Relaxed structures from a DFT study of TiCl4 adsorbed on bare CoSi2(111), ending in a Si-Co-Si trilayer

They can include metastable forms and reference structures, such as a clean host or a free molecule. Learned potentials proposed many of the starting structures, and made any amorphous part.

A slab (Cl4Co27Si54Ti), relaxed in r2SCAN+rVV10 with the first 27 atoms held:
86
Lattice="11.2586 0 0 -5.6293 9.7502 0 0 0 29" pbc="T T F"
Si 0 0 5
Si 3.753 0 5
Si 7.506 0 5
Si -1.876 3.25 5
Si 1.876 3.25 5
Si 5.629 3.25 5
Si -3.753 6.5 5
Si 0 6.5 5
Si 3.753 6.5 5
Co 0 2.167 5.766
Co 3.753 2.167 5.766
Co 7.506 2.167 5.766
Co -1.876 5.417 5.766
Co 1.876 5.417 5.766
Co 5.629 5.417 5.766
Co -3.753 8.667 5.766
Co 0 8.667 5.766
Co 3.753 8.667 5.766
Si 1.876 1.083 6.532
Si 5.629 1.083 6.532
Si 9.382 1.083 6.532
Si 0 4.333 6.532
Si 3.753 4.333 6.532
Si 7.506 4.333 6.532
Si -1.876 7.583 6.532
Si 1.876 7.583 6.532
Si 5.629 7.583 6.532
Si 3.774 2.141 8.049
Si 7.507 2.164 8.038
Si -1.872 5.425 8.033
Si 5.634 5.419 8.038
Si 1.869 5.451 8.044
Si -3.737 8.649 8.039
Si -0.01 8.662 8.026
Si 3.755 8.667 8.04
Si -0.015 2.158 8.051
Co 1.881 1.068 8.82
Co 0.005 4.348 8.836
Co 3.745 4.339 8.813
Co 7.509 4.336 8.831
Co -1.865 7.572 8.847
Co 5.636 7.58 8.838
Co 5.66 1.059 8.88
Co 9.361 1.07 8.889
Co 1.869 7.619 8.867
Si 1.878 3.248 9.519
Si 5.633 3.249 9.549
Si -1.877 3.26 9.559
Si -3.741 6.506 9.631
Si 3.757 6.502 9.559
Si -1.871 9.735 9.609
Si 5.633 9.737 9.572
Si 7.512 0 9.716
Si 0.007 6.501 9.65
Si 1.889 1.025 11.102
Si 3.764 4.312 11.105
Si 0.002 4.353 11.131
Si 7.517 4.391 11.11
Si -1.851 7.546 11.128
Si 5.644 7.547 11.129
Si 1.876 7.624 11.114
Si 5.667 1.038 11.175
Si 9.354 1.053 11.189
Co 1.878 3.193 11.78
Co 5.637 3.242 11.817
Co -1.876 3.258 11.832
Co 3.71 6.48 11.835
Co -1.876 9.738 11.898
Co 5.634 9.735 11.853
Co -3.739 6.51 11.951
Co 0.079 6.498 11.995
Co 1.901 9.66 12.217
Si 0.004 2.15 12.451
Si 3.76 2.151 12.471
Si 7.506 2.258 12.471
Si 1.911 5.273 12.535
Si 5.634 5.396 12.508
Si -1.854 5.419 12.568
Si -0.151 8.641 12.632
Si 3.888 8.593 12.604
Si -3.74 8.671 12.567
Ti 1.725 7.519 13.938
Cl 7.524 1.135 14.285
Cl 2.079 5.192 14.741
Cl 3.966 8.241 14.797
Cl 0.674 8.029 15.838

A slab (Cl4Co27Si54Ti), relaxed in r2SCAN+rVV10 with the first 27 atoms held:
86
Lattice="11.2586 0 0 -5.6293 9.7502 0 0 0 29" pbc="T T F"
Si 0 0 5
Si 3.753 0 5
Si 7.506 0 5
Si -1.876 3.25 5
Si 1.876 3.25 5
Si 5.629 3.25 5
Si -3.753 6.5 5
Si 0 6.5 5
Si 3.753 6.5 5
Co 0 2.167 5.766
Co 3.753 2.167 5.766
Co 7.506 2.167 5.766
Co -1.876 5.417 5.766
Co 1.876 5.417 5.766
Co 5.629 5.417 5.766
Co -3.753 8.667 5.766
Co 0 8.667 5.766
Co 3.753 8.667 5.766
Si 1.876 1.083 6.532
Si 5.629 1.083 6.532
Si 9.382 1.083 6.532
Si 0 4.333 6.532
Si 3.753 4.333 6.532
Si 7.506 4.333 6.532
Si -1.876 7.583 6.532
Si 1.876 7.583 6.532
Si 5.629 7.583 6.532
Si -0.02 2.187 8.043
Si 3.751 2.162 8.042
Si 7.514 2.172 8.037
Si -1.886 5.409 8.035
Si 1.872 5.421 8.039
Si 5.641 5.415 8.038
Si -3.744 8.635 8.043
Si 0.005 8.655 8.039
Si 3.752 8.662 8.046
Co 1.858 1.068 8.829
Co 5.634 1.08 8.84
Co 9.383 1.092 8.834
Co 3.756 4.331 8.841
Co 7.507 4.329 8.845
Co 5.642 7.573 8.834
Co -0.007 4.357 8.868
Co -1.856 7.559 8.869
Co 1.868 7.573 8.855
Si 1.873 3.248 9.516
Si -1.876 9.743 9.514
Si 5.639 3.25 9.625
Si 9.379 3.252 9.647
Si 3.758 6.498 9.593
Si 7.51 6.487 9.647
Si 1.881 9.747 9.592
Si 5.61 9.734 9.616
Si 0.013 6.502 9.705
Si 1.829 1.047 11.117
Si 5.643 1.097 11.133
Si 9.369 1.087 11.119
Si 3.78 4.326 11.135
Si 7.499 4.32 11.133
Si 1.891 7.584 11.143
Si 5.632 7.555 11.119
Si -0.02 4.375 11.172
Si -1.843 7.53 11.172
Co 1.856 3.225 11.762
Co -1.901 9.732 11.759
Co 5.633 3.244 11.938
Co -1.877 3.267 11.949
Co -3.733 6.479 11.949
Co 3.75 6.478 11.879
Co 1.863 9.749 11.877
Co 5.603 9.727 11.92
Co 0.039 6.515 12.165
Si 3.738 2.151 12.417
Si -0.039 2.137 12.509
Si -3.794 8.639 12.509
Si 3.734 8.65 12.546
Si 7.52 2.158 12.596
Si -1.888 5.404 12.645
Si 1.919 5.365 12.561
Si 5.632 5.425 12.598
Si -0.017 8.72 12.558
Ti 0.309 6.671 14.578
Cl 1.699 4.63 14.671
Cl -0.763 8.896 14.668
Cl 2.109 7.711 15.417
Cl -1.336 5.721 15.733

A slab (Cl4Co27Si54Ti), relaxed in r2SCAN+rVV10 with the first 27 atoms held:
86
Lattice="11.2586 0 0 -5.6293 9.7502 0 0 0 29" pbc="T T F"
Si 0 0 5
Si 3.753 0 5
Si 7.506 0 5
Si -1.876 3.25 5
Si 1.876 3.25 5
Si 5.629 3.25 5
Si -3.753 6.5 5
Si 0 6.5 5
Si 3.753 6.5 5
Co 0 2.167 5.766
Co 3.753 2.167 5.766
Co 7.506 2.167 5.766
Co -1.876 5.417 5.766
Co 1.876 5.417 5.766
Co 5.629 5.417 5.766
Co -3.753 8.667 5.766
Co 0 8.667 5.766
Co 3.753 8.667 5.766
Si 1.876 1.083 6.532
Si 5.629 1.083 6.532
Si 9.382 1.083 6.532
Si 0 4.333 6.532
Si 3.753 4.333 6.532
Si 7.506 4.333 6.532
Si -1.876 7.583 6.532
Si 1.876 7.583 6.532
Si 5.629 7.583 6.532
Si 0.011 2.193 8.049
Si 3.762 2.184 8.039
Si 7.503 2.165 8.038
Si -1.873 5.413 8.038
Si 1.886 5.407 8.027
Si 5.622 5.411 8.032
Si 3.729 8.638 8.043
Si -3.737 8.652 8.05
Si 0 8.664 8.04
Co 1.89 1.087 8.82
Co 5.631 1.085 8.838
Co 9.382 1.068 8.812
Co 3.759 4.342 8.847
Co 7.505 4.329 8.831
Co 5.616 7.574 8.836
Co 0.008 4.364 8.88
Co -1.851 7.564 8.888
Co 1.852 7.554 8.868
Si -5.628 9.747 9.519
Si 3.765 0.002 9.569
Si -1.875 3.248 9.553
Si 1.89 3.255 9.61
Si 5.622 3.251 9.631
Si 3.752 6.498 9.65
Si 7.501 6.49 9.562
Si 1.876 9.747 9.558
Si 0 6.497 9.715
Si 1.926 1.115 11.102
Si 5.662 1.106 11.13
Si 9.402 1.094 11.104
Si 7.456 4.304 11.109
Si 3.778 4.364 11.127
Si 1.846 7.553 11.114
Si 5.619 7.564 11.131
Si 0.023 4.379 11.174
Si -1.832 7.563 11.189
Co 0.055 0.021 11.78
Co 3.769 0.004 11.846
Co -1.869 3.252 11.822
Co 7.506 6.487 11.836
Co 1.922 9.716 11.832
Co 1.89 3.249 11.899
Co 5.618 3.249 11.95
Co 3.719 6.562 11.996
Co 0.071 6.556 12.22
Si 0.014 2.174 12.473
Si 7.524 2.176 12.511
Si -1.952 5.362 12.477
Si -3.735 8.67 12.453
Si 3.867 8.762 12.533
Si 3.744 2.171 12.566
Si 1.98 5.29 12.632
Si 5.619 5.429 12.571
Si 0.001 8.812 12.599
Ti 2.019 7.478 13.931
Cl -0.979 5.941 14.286
Cl 3.849 8.956 14.74
Cl 0.269 9.063 14.789
Cl 2.104 6.323 15.839

A slab (Cl4Co27Si54Ti), relaxed in rev-vdW-DF2 with the first 27 atoms held:
86
Lattice="11.3464 0 0 -5.6732 9.8263 0 0 0 29.2262" pbc="T T F"
Si 0 0 5.039
Si 3.782 0 5.039
Si 7.564 0 5.039
Si -1.891 3.275 5.039
Si 1.891 3.275 5.039
Si 5.673 3.275 5.039
Si -3.782 6.551 5.039
Si 0 6.551 5.039
Si 3.782 6.551 5.039
Co 0 2.184 5.811
Co 3.782 2.184 5.811
Co 7.565 2.184 5.811
Co -1.891 5.459 5.811
Co 1.891 5.459 5.811
Co 5.673 5.459 5.811
Co -3.782 8.735 5.811
Co 0 8.735 5.811
Co 3.782 8.735 5.811
Si 1.891 1.091 6.583
Si 5.673 1.091 6.583
Si 9.455 1.091 6.583
Si 0 4.367 6.583
Si 3.782 4.367 6.583
Si 7.564 4.367 6.583
Si -1.891 7.642 6.583
Si 1.891 7.642 6.583
Si 5.673 7.642 6.583
Si -0.025 2.208 8.104
Si 3.777 2.177 8.104
Si 7.576 2.19 8.1
Si -1.903 5.449 8.094
Si 1.887 5.465 8.103
Si 5.688 5.46 8.1
Si -3.772 8.696 8.105
Si 0.007 8.721 8.103
Si 3.784 8.732 8.11
Co 1.863 1.071 8.894
Co 5.678 1.09 8.908
Co 9.46 1.101 8.908
Co -0.011 4.396 8.94
Co 3.787 4.364 8.909
Co 7.566 4.362 8.918
Co -1.868 7.612 8.941
Co 1.885 7.634 8.927
Co 5.688 7.633 8.908
Si 1.885 3.271 9.582
Si -1.894 9.818 9.58
Si 7.571 0 9.677
Si 5.686 3.276 9.71
Si 9.452 3.277 9.738
Si 3.79 6.549 9.678
Si 7.569 6.537 9.738
Si 5.651 9.807 9.713
Si 0.016 6.554 9.794
Si 1.838 1.051 11.207
Si 5.685 1.111 11.221
Si 9.441 1.097 11.217
Si 3.814 4.353 11.222
Si 7.557 4.352 11.225
Si 1.907 7.643 11.237
Si 5.677 7.612 11.217
Si -0.021 4.414 11.267
Si -1.853 7.584 11.268
Co 1.871 3.25 11.84
Co -1.916 9.807 11.838
Co 7.545 0.001 11.977
Co 5.679 3.27 12.043
Co 3.778 6.521 11.979
Co 5.644 9.801 12.038
Co -1.891 3.295 12.058
Co -3.759 6.528 12.058
Co 0.043 6.568 12.289
Si -0.033 2.158 12.649
Si 3.764 2.166 12.554
Si -3.816 8.709 12.649
Si 7.577 2.175 12.737
Si 1.936 5.394 12.687
Si 5.675 5.465 12.739
Si 3.755 8.713 12.689
Si -0.026 8.796 12.684
Si -1.901 5.446 12.795
Ti 0.297 6.716 14.693
Cl 1.671 4.668 14.831
Cl -0.783 8.934 14.828
Cl 2.143 7.779 15.434
Cl -1.403 5.738 15.783

A slab (Cl4Co27Si54Ti), relaxed in vdW-DF2 with the first 27 atoms held:
86
Lattice="11.6053 0 0 -5.8027 10.0505 0 0 0 29.8932" pbc="T T F"
Si 0 0 5.154
Si 3.869 0 5.154
Si 7.737 0 5.154
Si -1.934 3.35 5.154
Si 1.934 3.35 5.154
Si 5.802 3.35 5.154
Si -3.869 6.7 5.154
Si 0 6.7 5.154
Si 3.869 6.7 5.154
Co 0 2.234 5.944
Co 3.869 2.234 5.944
Co 7.737 2.234 5.944
Co -1.934 5.584 5.944
Co 1.934 5.584 5.944
Co 5.802 5.584 5.944
Co -3.869 8.934 5.944
Co 0 8.934 5.944
Co 3.869 8.934 5.944
Si 1.934 1.116 6.733
Si 5.802 1.116 6.733
Si 9.671 1.116 6.733
Si 0 4.466 6.733
Si 3.869 4.466 6.733
Si 7.737 4.466 6.733
Si -1.934 7.817 6.733
Si 1.934 7.817 6.733
Si 5.802 7.817 6.733
Si 3.863 2.224 8.29
Si 7.755 2.238 8.28
Si -0.027 2.269 8.29
Si -1.951 5.568 8.265
Si 1.936 5.587 8.283
Si 5.821 5.584 8.28
Si -3.847 8.883 8.291
Si 0.011 8.922 8.284
Si 3.873 8.929 8.293
Co 1.903 1.092 9.092
Co 5.813 1.115 9.114
Co 9.678 1.125 9.118
Co 3.878 4.465 9.115
Co 7.739 4.459 9.124
Co 1.931 7.807 9.133
Co 5.822 7.805 9.118
Co -0.013 4.508 9.157
Co -1.899 7.775 9.16
Si 1.93 3.343 9.786
Si -1.937 10.042 9.783
Si 7.745 -0.001 9.916
Si 5.818 3.35 9.941
Si 3.88 6.697 9.917
Si 5.784 10.031 9.944
Si 9.668 3.35 9.975
Si 7.743 6.683 9.975
Si 0.028 6.706 10.062
Si 1.888 1.072 11.481
Si 5.815 1.143 11.492
Si 9.659 1.121 11.489
Si 3.913 4.439 11.492
Si 7.728 4.443 11.486
Si 1.962 7.817 11.496
Si 5.814 7.776 11.489
Si -0.015 4.531 11.552
Si -1.871 7.743 11.556
Co 1.916 3.324 12.092
Co -1.953 10.022 12.088
Co 5.818 3.342 12.32
Co -1.927 3.375 12.341
Co -3.831 6.669 12.341
Co 3.864 6.659 12.268
Co 1.911 10.047 12.266
Co 5.779 10.02 12.31
Co 0.073 6.727 12.665
Si 3.855 2.214 12.871
Si -0.034 2.196 12.967
Si 1.985 5.499 13.019
Si -3.908 8.905 12.967
Si 3.848 8.913 13.007
Si -0.035 9.002 13.014
Si 7.757 2.221 13.064
Si -1.923 5.578 13.106
Si 5.808 5.591 13.065
Ti 0.362 6.895 15.151
Cl -0.764 9.164 15.245
Cl 1.751 4.785 15.255
Cl 2.214 7.964 15.964
Cl -1.297 5.948 16.371

A slab (Cl4Co27Si54Ti), relaxed in rev-vdW-DF2 with the first 27 atoms held:
86
Lattice="11.3464 0 0 -5.6732 9.8263 0 0 0 29.2262" pbc="T T F"
Si 0 0 5.039
Si 3.782 0 5.039
Si 7.564 0 5.039
Si -1.891 3.275 5.039
Si 1.891 3.275 5.039
Si 5.673 3.275 5.039
Si -3.782 6.551 5.039
Si 0 6.551 5.039
Si 3.782 6.551 5.039
Co 0 2.184 5.811
Co 3.782 2.184 5.811
Co 7.565 2.184 5.811
Co -1.891 5.459 5.811
Co 1.891 5.459 5.811
Co 5.673 5.459 5.811
Co -3.782 8.735 5.811
Co 0 8.735 5.811
Co 3.782 8.735 5.811
Si 1.891 1.091 6.583
Si 5.673 1.091 6.583
Si 9.455 1.091 6.583
Si 0 4.367 6.583
Si 3.782 4.367 6.583
Si 7.564 4.367 6.583
Si -1.891 7.642 6.583
Si 1.891 7.642 6.583
Si 5.673 7.642 6.583
Si 0.015 2.213 8.113
Si 3.793 2.205 8.101
Si 7.564 2.184 8.1
Si 1.9 5.449 8.089
Si -1.889 5.455 8.101
Si 5.669 5.455 8.094
Si -3.764 8.72 8.113
Si -0.001 8.732 8.104
Si 3.759 8.706 8.108
Co 1.911 1.098 8.887
Co 5.677 1.096 8.907
Co 9.46 1.077 8.881
Co 3.79 4.38 8.919
Co 7.563 4.363 8.9
Co 1.865 7.611 8.942
Co 5.662 7.635 8.905
Co 0.009 4.4 8.956
Co -1.865 7.622 8.959
Si -1.888 3.276 9.646
Si -5.664 9.825 9.602
Si 1.893 9.825 9.634
Si 3.797 0.002 9.661
Si 1.908 3.28 9.694
Si 5.666 3.277 9.713
Si 7.561 6.54 9.658
Si 3.786 6.551 9.735
Si -0.003 6.548 9.807
Si 1.95 1.123 11.19
Si 5.711 1.116 11.218
Si 9.483 1.111 11.193
Si 7.514 4.335 11.192
Si 3.813 4.408 11.222
Si 1.861 7.613 11.206
Si 5.674 7.622 11.219
Si 0.022 4.421 11.274
Si -1.846 7.617 11.281
Co 0.064 0.023 11.877
Co -1.881 3.282 11.936
Co 7.566 6.535 11.95
Co 1.945 9.796 11.924
Co 3.805 -0.001 11.957
Co 1.91 3.277 11.999
Co 5.658 3.275 12.05
Co 3.753 6.624 12.099
Co 0.078 6.621 12.323
Si 0.019 2.19 12.614
Si 7.583 2.198 12.649
Si -1.973 5.403 12.62
Si -3.76 8.738 12.607
Si 3.775 2.18 12.703
Si 5.668 5.474 12.712
Si 3.907 8.84 12.654
Si 0.009 8.891 12.724
Si 1.999 5.332 12.763
Ti 2.048 7.541 14.049
Cl -0.941 6.015 14.421
Cl 3.884 9.026 14.882
Cl 0.324 9.135 14.94
Cl 2.173 6.356 15.944

A slab (Cl4Co27Si54Ti), relaxed in vdW-DF2 with the first 27 atoms held:
86
Lattice="11.6053 0 0 -5.8027 10.0505 0 0 0 29.8932" pbc="T T F"
Si 0 0 5.154
Si 3.869 0 5.154
Si 7.737 0 5.154
Si -1.934 3.35 5.154
Si 1.934 3.35 5.154
Si 5.802 3.35 5.154
Si -3.869 6.7 5.154
Si 0 6.7 5.154
Si 3.869 6.7 5.154
Co 0 2.234 5.944
Co 3.869 2.234 5.944
Co 7.737 2.234 5.944
Co -1.934 5.584 5.944
Co 1.934 5.584 5.944
Co 5.802 5.584 5.944
Co -3.869 8.934 5.944
Co 0 8.934 5.944
Co 3.869 8.934 5.944
Si 1.934 1.116 6.733
Si 5.802 1.116 6.733
Si 9.671 1.116 6.733
Si 0 4.466 6.733
Si 3.869 4.466 6.733
Si 7.737 4.466 6.733
Si -1.934 7.817 6.733
Si 1.934 7.817 6.733
Si 5.802 7.817 6.733
Si 0.008 2.231 8.287
Si 3.876 2.246 8.288
Si 7.749 2.219 8.285
Si -1.926 5.574 8.303
Si 1.951 5.574 8.28
Si 5.794 5.58 8.282
Si -3.877 8.934 8.296
Si 0.016 8.938 8.303
Si 3.873 8.927 8.275
Co 1.937 1.119 9.096
Co 5.817 1.121 9.123
Co 9.684 1.092 9.102
Co 7.732 4.449 9.127
Co 0.017 4.461 9.138
Co 3.875 4.471 9.14
Co 1.958 7.808 9.08
Co 5.785 7.816 9.12
Co -1.93 7.816 9.151
Si 9.675 3.337 9.824
Si 7.724 6.683 9.811
Si 3.875 0.019 9.872
Si 1.955 3.336 9.939
Si 0.015 6.7 9.891
Si -5.792 10.048 9.903
Si 1.945 10.048 9.898
Si 5.798 3.35 9.953
Si 3.881 6.694 9.961
Si 1.986 7.814 11.382
Si 1.953 1.125 11.458
Si 5.835 1.149 11.5
Si 9.679 1.108 11.476
Si 0.051 4.494 11.531
Si 3.888 4.497 11.508
Si 7.737 4.451 11.528
Si 5.78 7.801 11.496
Si -1.867 7.802 11.582
Co -1.899 3.345 12.144
Co -3.856 6.712 12.129
Co 3.887 0.011 12.218
Co 1.964 3.328 12.302
Co 5.812 3.365 12.328
Co 0.121 6.755 12.257
Co -5.787 10.048 12.258
Co 1.957 9.997 12.264
Co 3.826 6.764 12.387
Si -1.904 5.588 12.928
Si -3.858 8.961 12.923
Si 0.029 2.225 12.956
Si 3.88 2.228 13.01
Si 7.758 2.22 12.963
Si 1.949 5.475 13.044
Si 5.79 5.612 12.986
Si -0.022 8.991 12.98
Si 3.931 9 13.031
Ti 1.966 7.573 14.52
Cl -2.034 5.549 15.059
Cl -0.011 8.88 15.322
Cl 3.824 9.009 15.39
Cl 1.996 6.235 16.345
